Relaxed surfaces of Cu2CdGeTe3Se (Cm)

Miller indices refer to the conventional cell with roughly a = 8.7 Å, b = 8.7 Å, c = 7.3 Å, beta = 125.9°. A slab's termination, or an adsorbate's site, needn't be the most stable one. Unless it was free, the lattice is the bulk crystal's, which may come from another functional.

A (12-1) slab (6 Cd, 12 Cu, 6 Ge, 6 Se and 18 Te atoms), relaxed in r2SCAN+rVV10 with the first 16 atoms held:
48
Lattice="7.2743 0 0 -2.9191 16.1885 0 0 0 24.1259" pbc="T T F"
Ge 1.096 3.042 10.829
Cu 2.181 6.885 10.825
Cd 3.401 11.038 10.89
Cu 4.358 15.097 11.013
Te 3.623 2.43 11.21
Te -0.538 14.227 11.293
Se -1.35 10.286 11.359
Te 4.559 6.252 11.483
Ge -1.452 8.223 12.646
Cu -0.368 12.066 12.643
Cd 3.772 0.031 12.707
Cu 4.729 4.089 12.831
Te 1.075 7.611 13.028
Te -0.167 3.22 13.111
Se 3.376 15.467 13.177
Te 2.01 11.433 13.301
Te 4.475 3.626 7.096
Te -1.412 8.098 7.483
Te -0.217 12.053 7.535
Se 1.082 15.953 7.676
Ge 3.951 9.789 7.771
Cu 4.658 11.994 8.049
Cd 2.282 1.678 8.075
Cu 2.533 4.454 8.25
Cd 5.427 5.671 8.843
Cu 4.805 1.79 8.972
Cu -0.475 9.961 9.044
Ge 0.689 13.993 8.977
Te 2.016 9.001 9.408
Te -0.07 1.106 9.52
Te 3.24 13.471 9.454
Se 0.91 5.174 9.658
Ge 3.244 13.377 14.433
Cu -0.023 1.093 14.505
Cd 1.006 5.277 14.666
Se 3.514 4.415 14.842
Cu 2.184 9.371 14.764
Te -1.529 12.754 14.844
Te 4.623 8.307 15.042
Te 2.467 0.532 15.162
Cu 5.14 5.897 15.669
Cd -0.73 10.19 15.715
Cu 0.111 14.394 15.832
Te 6.11 2.059 16.628
Ge 3.441 2.672 16.634
Te 1.986 13.157 16.814
Se 1.542 10.48 16.889
Te -0.411 4.756 17.049

A (311) slab (6 Cd, 12 Cu, 6 Ge, 6 Se and 18 Te atoms), relaxed in r2SCAN+rVV10 with the first 19 atoms held:
48
Lattice="11.1626 0 0 -2.9757 10.7925 0 0 0 24.6018" pbc="T T F"
Cu 4.136 1.247 10.305
Se -0.615 5.632 10.743
Ge 1.626 4.682 10.768
Te 8.236 8.92 10.943
Cu -0.569 7.985 11.24
Te 8.64 1.858 11.497
Cd 0.092 0.809 11.786
Te 6.678 5.267 11.785
Cu 9.034 4.329 12.082
Ge 6.524 7.764 12.545
Se 4.283 8.714 12.52
Te 4.947 1.21 12.72
Cu 7.304 0.274 13.016
Te 2.375 4.94 13.274
Cd 4.99 3.891 13.563
Te 0.413 8.348 13.562
Cu 2.769 7.41 13.859
Ge 3.235 0.053 14.322
Se 0.994 1.003 14.297
Se -2.379 10.214 7.093
Te 9.409 2.72 7.33
Te 6.831 6.493 7.777
Ge -1.068 8.444 7.954
Cu 0.245 1.459 8.165
Te 4.961 9.867 8.174
Cd 9.115 5.219 8.538
Cu 7.352 8.909 8.503
Se 5.626 2.52 8.945
Ge 7.801 1.536 9.014
Te 3.239 5.754 9.044
Cu 5.673 4.881 9.409
Te 0.747 9.563 9.652
Te 1.772 2.162 10.001
Cd 3.364 8.404 9.955
Te 9.814 3.9 14.537
Cd -1.436 6.602 14.628
Cu 1.183 3.381 14.957
Te 7.333 7.914 15.088
Cu 7.49 10.422 15.059
Te 8.171 0.51 15.432
Cu 5.754 6.173 15.881
Se 5.969 3.876 16.034
Cd 3.077 9.656 16.185
Te 3.443 6.873 16.363
Ge 8.234 2.995 16.589
Cu 3.925 2.833 16.658
Te 3.761 0.304 16.852
Te 2.053 4.365 17.115

A (40-1) slab (6 Cd, 12 Cu, 6 Ge, 6 Se and 18 Te atoms), relaxed in r2SCAN+rVV10 with the first 18 atoms held:
48
Lattice="8.5692 0 0 -4.2846 12.4003 0 0 0 26.1489" pbc="T T F"
Cd 0 8.837 10.902
Te 4.285 1.087 11.219
Se 0 1.252 11.477
Cu 2.031 0.014 11.831
Cu 6.538 0.014 11.831
Te 2.03 4.91 12.285
Te 6.539 4.91 12.285
Ge 0 3.328 12.747
Cd 4.285 3.353 12.916
Te 4.285 8.004 13.233
Se 0 8.169 13.491
Cu -2.031 6.931 13.845
Cu 2.031 6.931 13.845
Te -2.03 11.827 14.3
Te 2.03 11.827 14.3
Ge 0 10.245 14.761
Cd 4.285 10.27 14.93
Te 0 2.52 15.247
Te 4.285 11.978 7.134
Se 0 12.372 7.504
Cu -2.092 11.596 8.149
Cu 2.092 11.596 8.149
Te 2.248 3.494 8.167
Te 6.321 3.494 8.167
Cd 0 1.872 8.787
Ge 4.285 2.02 8.758
Te 0 6.6 9.287
Se 4.285 6.7 9.395
Cu 2.239 5.499 9.789
Cu 6.33 5.499 9.789
Te -2.269 10.365 10.32
Te 2.269 10.365 10.32
Ge 4.285 8.687 10.678
Se 4.285 2.773 15.484
Cu 2.293 1.464 15.901
Cu 6.277 1.464 15.901
Cd 0 5.091 16.273
Te 2.399 6.369 16.344
Te 6.17 6.369 16.344
Ge 4.285 4.572 17.232
Cu -2.337 8.696 17.265
Cu 2.337 8.696 17.265
Te 0 9.659 17.327
Se 4.285 9.918 17.567
Cd 0 12.394 18.018
Te 1.902 1.285 18.421
Te 6.667 1.285 18.421
Ge 4.285 11.913 19.164
